Relaxed structures: Cc Cu2SiS3(010) on R-3m Bi2Te3(0001)

3 cells of Cu2SiS3(010) on 7 of Bi2Te3(0001), with [101] along [10-10]; the film is strained by +3.6% and +0.7% in the plane and −1.3% along its normal. The learned potential PET-MAD placed the film on the substrate, for up to three pairs of terminations. DFT then relaxed up to 6 Å on each side of the interface, with the rest of the substrate held and the rest of the film rigid, and the same atoms of each slab alone.

The interface (42 Bi, 48 Cu, 72 S, 24 Si and 63 Te atoms), relaxed in r2SCAN+rVV10:
249
Lattice="0 7.6092 0 -15.3761 -3.8046 0 0 0 64.8" pbc="T T F"
Te -15.369 -3.8 6.645
Te -13.172 0.005 6.645
Te -8.779 0.005 6.645
Te -4.386 0.005 6.645
Te -10.976 3.81 6.645
Te -6.583 3.81 6.645
Te -2.189 3.81 6.645
Bi -13.173 -2.531 8.352
Bi -15.369 1.273 8.352
Bi -10.976 1.273 8.352
Bi -6.583 1.273 8.352
Bi -2.19 1.273 8.352
Bi -8.78 5.078 8.352
Bi -4.386 5.078 8.352
Te -15.373 -1.264 10.417
Te -10.979 -1.264 10.417
Te -6.586 -1.264 10.417
Te -13.176 2.54 10.417
Te -8.783 2.54 10.417
Te -4.39 2.54 10.417
Te -2.193 6.345 10.417
Bi -13.179 0 12.453
Bi -8.786 0 12.453
Bi -4.393 0 12.453
Bi 0 0 12.453
Bi -10.983 3.805 12.453
Bi -6.59 3.805 12.453
Bi -2.197 3.805 12.453
Te -13.179 -2.536 14.172
Te -10.983 1.268 14.172
Te -6.59 1.268 14.172
Te -2.197 1.268 14.172
Te -8.786 5.073 14.172
Te -4.393 5.073 14.172
Te 0 5.073 14.172
Te -10.983 -1.268 17.184
Te -6.59 -1.268 17.184
Te -13.179 2.536 17.184
Te -8.786 2.536 17.184
Te -4.393 2.536 17.184
Te 0 2.536 17.184
Te -2.197 6.341 17.184
Bi -13.18 0 18.904
Bi -8.786 0 18.904
Bi -4.393 0 18.904
Bi 0 0 18.904
Bi -10.983 3.805 18.904
Bi -6.59 3.805 18.904
Bi -2.197 3.805 18.904
Te -13.179 -2.536 20.942
Te -10.983 1.268 20.942
Te -6.59 1.268 20.942
Te -2.197 1.268 20.942
Te -8.786 5.073 20.942
Te -4.393 5.073 20.942
Te 0 5.073 20.942
Bi -10.983 -1.268 22.98
Bi -6.59 -1.268 22.98
Bi -13.179 2.536 22.98
Bi -8.786 2.536 22.98
Bi -4.393 2.536 22.98
Bi 0 2.536 22.98
Bi -2.197 6.341 22.98
Te -13.179 0 24.699
Te -8.786 0 24.699
Te -4.393 0 24.699
Te 0 0 24.699
Te -10.983 3.805 24.699
Te -6.59 3.805 24.699
Te -2.197 3.805 24.699
Te -13.179 -2.536 27.712
Te -10.983 1.268 27.712
Te -6.59 1.268 27.712
Te -2.197 1.268 27.712
Te -8.786 5.073 27.712
Te -4.393 5.073 27.712
Te 0 5.073 27.712
Bi -10.983 -1.268 29.431
Bi -6.59 -1.268 29.431
Bi -13.179 2.536 29.431
Bi -8.786 2.536 29.431
Bi -4.393 2.536 29.431
Bi 0 2.536 29.431
Bi -2.197 6.341 29.431
Te -4.408 -0.029 31.445
Te -10.965 3.783 31.439
Te -0.001 7.597 31.403
Te -13.188 0.024 31.473
Te -8.783 -0.001 31.475
Te -6.579 3.795 31.519
Te -2.25 3.814 31.537
Bi -13.2 -2.58 33.425
Bi -2.204 1.199 33.473
Bi -10.986 1.253 33.534
Bi -6.605 1.3 33.513
Bi -8.862 5.016 33.513
Bi -0.005 5.088 33.547
Bi -4.351 5.033 33.615
Te -15.361 -1.287 35.065
Te -11.076 -1.298 35.176
Te -8.754 2.525 35.241
Te -4.324 2.481 35.201
Te -6.756 -1.27 35.308
Te -13.18 2.532 35.252
Te -2.181 6.305 35.371
S -0.248 0.623 37.878
S -5.205 4.482 37.924
S -5.189 0.47 37.98
S -10.484 0.794 37.962
S -0.159 4.192 38.048
S -10.451 4.292 38
Si -6.279 -1.329 38.136
Cu -1.228 6.205 38.259
Cu -11.299 -1.259 38.465
Cu -6.109 2.485 38.488
Si -11.361 2.542 38.649
Si -0.969 2.389 38.743
S -7.818 -1.33 39.609
Cu -14.412 -3.023 39.771
Cu -9.106 0.535 39.79
S -2.79 2.443 39.759
S -13.113 2.605 39.774
Cu -9.079 4.362 39.838
Cu -4.008 0.508 39.918
Cu -14.241 0.618 39.918
Cu -4.027 4.35 39.855
S -12.96 -1.279 40
S -7.82 2.447 39.967
S -2.72 6.231 39.984
Cu -6.666 -1.387 41.595
Cu -11.756 2.424 41.59
Cu -1.484 2.422 41.611
Si -11.724 -1.175 41.704
S -10.451 0.509 41.689
S -0.23 0.483 41.733
Si -6.613 2.613 41.685
S -5.361 4.309 41.713
Si -1.503 6.411 41.687
S -5.411 0.677 41.775
S -10.504 4.513 41.754
S -0.28 4.495 41.785
S -13.095 -1.219 43.445
S -7.97 2.585 43.445
S -2.845 6.39 43.445
S -7.906 -1.413 43.535
Si -14.296 0.704 43.535
Si -4.046 0.704 43.535
S -13.031 2.391 43.535
S -2.781 2.391 43.535
Si -9.171 4.509 43.535
Cu -14.302 -3.28 43.564
Cu -9.177 0.524 43.564
Cu -4.051 4.329 43.564
S -5.294 0.553 45.222
S -10.42 4.357 45.222
S -0.169 4.357 45.222
Cu -11.706 -1.356 45.292
Cu -6.581 2.449 45.292
Cu -1.455 6.254 45.292
Cu -6.589 -1.358 45.397
Cu -11.714 2.446 45.397
Cu -1.463 2.446 45.397
S -10.418 0.556 45.467
S -0.167 0.556 45.467
S -5.292 4.361 45.467
Cu -14.303 0.522 47.123
Cu -4.052 0.522 47.123
Cu -9.177 4.327 47.123
Si -14.293 -3.099 47.154
S -13.028 -1.413 47.154
S -7.972 -1.222 47.245
Si -9.167 0.705 47.154
S -7.902 2.392 47.154
S -13.098 2.582 47.245
S -2.847 2.582 47.245
Si -4.042 4.51 47.154
S -2.777 6.197 47.154
S -10.533 0.683 48.909
S -0.282 0.683 48.909
S -5.407 4.488 48.909
Cu -11.739 -1.378 49.028
Si -6.608 -1.198 48.999
S -5.343 0.489 48.999
Cu -6.614 2.427 49.028
Si -11.734 2.606 48.999
Si -1.483 2.606 48.999
S -10.469 4.294 48.999
S -0.218 4.294 48.999
Cu -1.488 6.231 49.028
S -7.857 -1.35 50.686
S -12.982 2.455 50.686
S -2.732 2.455 50.686
Cu -14.269 -3.258 50.755
Cu -9.143 0.547 50.755
Cu -4.018 4.351 50.755
S -12.98 -1.346 50.931
Cu -14.277 0.544 50.861
Cu -4.026 0.544 50.861
S -7.855 2.458 50.931
Cu -9.151 4.348 50.861
S -2.729 6.263 50.931
Cu -6.615 -1.38 52.587
Si -11.73 -1.197 52.617
S -10.465 0.49 52.618
S -0.214 0.49 52.618
Cu -11.74 2.425 52.587
Cu -1.489 2.425 52.587
Si -6.605 2.608 52.617
S -5.34 4.294 52.618
Si -1.479 6.412 52.617
S -5.409 0.68 52.708
S -10.535 4.485 52.708
S -0.284 4.485 52.708
S -7.915 -1.412 54.443
S -13.091 -1.206 54.381
S -13.041 2.392 54.443
S -2.79 2.392 54.443
S -7.966 2.599 54.381
S -2.841 6.404 54.381
Cu -14.294 -3.265 54.53
Cu -9.168 0.539 54.53
Si -14.319 0.709 54.483
Si -4.068 0.709 54.483
Cu -4.043 4.344 54.53
Si -9.194 4.514 54.483
S -5.301 0.559 56.168
S -10.426 4.363 56.168
S -0.176 4.363 56.168
Cu -11.755 -1.343 56.295
Cu -6.629 2.462 56.295
Cu -1.504 6.267 56.295
Cu -6.698 -1.313 56.394
S -10.46 0.598 56.416
S -0.209 0.598 56.416
Cu -11.823 2.491 56.394
Cu -1.573 2.491 56.394
S -5.335 4.402 56.416
Cu -13.764 0.622 57.543
Cu -3.513 0.622 57.543
Cu -8.639 4.426 57.543
Si -13.862 -3.218 57.593
Si -8.737 0.587 57.593
Si -3.611 4.391 57.593
S -13.009 -1.44 58.228
S -7.884 2.364 58.228
S -2.759 6.169 58.228
S -7.922 -1.167 58.334
S -13.048 2.637 58.334
S -2.797 2.637 58.334

The strained slab of Cc Cu2SiS3(010) alone (48 Cu, 72 S and 24 Si atoms), relaxed in r2SCAN+rVV10:
144
Lattice="0 7.6092 0 -15.3761 -3.8046 0 0 0 33.6" pbc="T T F"
S -10.504 0.717 6.547
S -0.253 0.715 6.545
S -5.377 4.523 6.547
S -5.341 0.463 6.647
S -10.466 4.266 6.647
S -0.215 4.264 6.647
Cu -11.251 -1.295 7.298
Si -6.178 -1.324 7.324
Si -11.303 2.479 7.324
Cu -6.126 2.511 7.298
Si -1.052 2.477 7.324
Cu -1.001 6.312 7.297
Cu -14.403 -3.191 8.473
S -7.943 -1.302 8.451
Cu -9.276 0.612 8.473
S -13.069 2.504 8.451
S -2.817 2.5 8.451
Cu -4.149 4.413 8.474
Cu -14.322 0.548 8.559
Cu -4.072 0.544 8.558
Cu -9.197 4.351 8.559
S -13.009 -1.344 8.716
S -7.884 2.46 8.716
S -2.758 6.263 8.716
Cu -6.661 -1.383 10.334
Cu -11.787 2.422 10.334
Cu -1.536 2.422 10.334
Si -11.784 -1.19 10.414
S -10.508 0.492 10.43
S -0.257 0.492 10.43
Si -6.659 2.615 10.414
S -5.382 4.296 10.429
Si -1.534 6.419 10.414
S -5.435 0.692 10.496
S -10.56 4.496 10.496
S -0.309 4.496 10.496
S -13.13 -1.223 12.171
S -8.005 2.582 12.171
S -2.879 6.387 12.171
Cu -14.336 -3.283 12.29
S -7.941 -1.416 12.261
Cu -9.211 0.521 12.29
Si -14.331 0.701 12.261
Si -4.08 0.701 12.261
S -13.066 2.388 12.261
S -2.815 2.388 12.261
Cu -4.086 4.326 12.29
Si -9.206 4.506 12.261
S -5.329 0.55 13.948
S -10.454 4.354 13.948
S -0.203 4.354 13.948
Cu -11.741 -1.359 14.018
Cu -6.615 2.446 14.018
Cu -1.49 6.25 14.018
Cu -6.623 -1.361 14.123
Cu -11.749 2.443 14.123
Cu -1.498 2.443 14.123
S -10.452 0.553 14.193
S -0.201 0.553 14.193
S -5.327 4.357 14.193
Cu -14.337 0.519 15.849
Cu -4.086 0.519 15.849
Cu -9.212 4.324 15.849
Si -14.327 -3.102 15.88
S -13.062 -1.416 15.88
Si -9.202 0.702 15.88
S -7.937 2.389 15.88
Si -4.077 4.507 15.88
S -2.812 6.193 15.88
S -8.007 -1.225 15.971
S -13.132 2.579 15.971
S -2.881 2.579 15.971
S -10.567 0.68 17.635
S -0.317 0.68 17.635
S -5.442 4.484 17.635
Si -6.643 -1.201 17.724
S -5.378 0.486 17.725
Si -11.768 2.603 17.724
Si -1.517 2.603 17.724
S -10.503 4.291 17.725
S -0.253 4.291 17.725
Cu -11.774 -1.381 17.754
Cu -6.648 2.423 17.754
Cu -1.523 6.228 17.754
S -7.892 -1.353 19.412
S -13.017 2.452 19.412
S -2.766 2.452 19.412
Cu -14.303 -3.261 19.481
Cu -9.178 0.544 19.481
Cu -4.053 4.348 19.481
Cu -14.311 0.541 19.586
Cu -4.061 0.541 19.586
Cu -9.186 4.345 19.586
S -13.015 -1.349 19.657
S -7.889 2.455 19.657
S -2.764 6.26 19.657
Cu -6.649 -1.383 21.313
Si -11.764 -1.2 21.343
S -10.5 0.486 21.344
S -0.249 0.486 21.344
Cu -11.774 2.422 21.313
Cu -1.524 2.422 21.313
Si -6.639 2.605 21.343
S -5.374 4.291 21.344
Si -1.514 6.409 21.343
S -5.444 0.677 21.434
S -10.569 4.482 21.434
S -0.319 4.482 21.434
S -13.126 -1.209 23.107
S -8 2.596 23.107
S -2.875 6.4 23.107
S -7.95 -1.416 23.169
Si -14.354 0.706 23.208
Si -4.103 0.706 23.208
S -13.075 2.389 23.169
S -2.824 2.389 23.169
Si -9.228 4.511 23.208
Cu -14.328 -3.268 23.256
Cu -9.203 0.536 23.256
Cu -4.078 4.341 23.256
S -5.336 0.555 24.894
S -10.461 4.36 24.894
S -0.21 4.36 24.894
Cu -11.789 -1.346 25.02
Cu -6.664 2.459 25.02
Cu -1.538 6.264 25.02
Cu -6.733 -1.316 25.12
S -10.495 0.595 25.141
S -0.244 0.595 25.141
Cu -11.858 2.488 25.12
Cu -1.607 2.488 25.12
S -5.369 4.399 25.141
Si -13.896 -3.221 26.319
Cu -13.798 0.619 26.269
Si -8.771 0.584 26.319
Cu -3.548 0.619 26.269
Cu -8.673 4.423 26.269
Si -3.646 4.388 26.319
S -13.044 -1.444 26.954
S -7.918 2.361 26.954
S -2.793 6.166 26.954
S -7.957 -1.17 27.06
S -13.082 2.634 27.06
S -2.831 2.634 27.06
